Relaxed crystal structures

Rb2ZnSn (Cmcm), relaxed in HSE06:
{"group": "Cmcm", "cell": {"a": 11.475, "b": 8.4, "c": 6.711}, "sites": [["Rb", "8g", 0.1681, 0.3498, 0.25], ["Zn", "4a", 0, 0, 0], ["Sn", "4c", 0, 0.7618, 0.25]]}

ZnSnN2 (Pmc21), relaxed in HSE06:
{"group": "Pmc2_1", "cell": {"a": 3.371, "b": 5.832, "c": 5.465}, "sites": [["Zn", "2a", 0, 0.3325, 0], ["Sn", "2b", 0.5, 0.8287, 0.0014], ["N", "2a", 0, 0.3364, 0.3772], ["N", "2b", 0.5, 0.8362, 0.379]]}

ZnWN2 (P63mc), relaxed in HSE06:
{"group": "P6_3mc", "cell": {"a": 2.919, "c": 11.307}, "sites": [["W", "2a", 0, 0, 0], ["Zn", "2b", "1/3", "2/3", 0.2738], ["N", "2b", "1/3", "2/3", 0.1069], ["N", "2b", "1/3", "2/3", 0.8832]]}

ZnWN2 (P63mc), relaxed in HSE06:
{"group": "P6_3mc", "cell": {"a": 2.909, "c": 11.449}, "sites": [["W", "2b", "1/3", "2/3", 0.5], ["Zn", "2b", "1/3", "2/3", 0.2699], ["N", "2b", "1/3", "2/3", 0.1057], ["N", "2b", "1/3", "2/3", 0.8841]]}

ZnWN2 (P63/mmc), relaxed in HSE06:
{"group": "P6_3/mmc", "cell": {"a": 2.936, "c": 12.192}, "sites": [["W", "2c", "1/3", "2/3", 0.25], ["Zn", "2a", 0, 0, 0], ["N", "4e", 0, 0, 0.1507]]}

ZnWN2 (P63/mmc), relaxed in HSE06:
{"group": "P6_3/mmc", "cell": {"a": 2.896, "c": 10.869}, "sites": [["Zn", "2a", 0, 0, 0], ["W", "2b", 0, 0, 0.25], ["N", "4f", "1/3", "2/3", 0.1315]]}

ZnMoN2 (P63/mmc), relaxed in HSE06:
{"group": "P6_3/mmc", "cell": {"a": 2.888, "c": 10.814}, "sites": [["Zn", "2a", 0, 0, 0], ["Mo", "2b", 0, 0, 0.25], ["N", "4f", "1/3", "2/3", 0.1319]]}
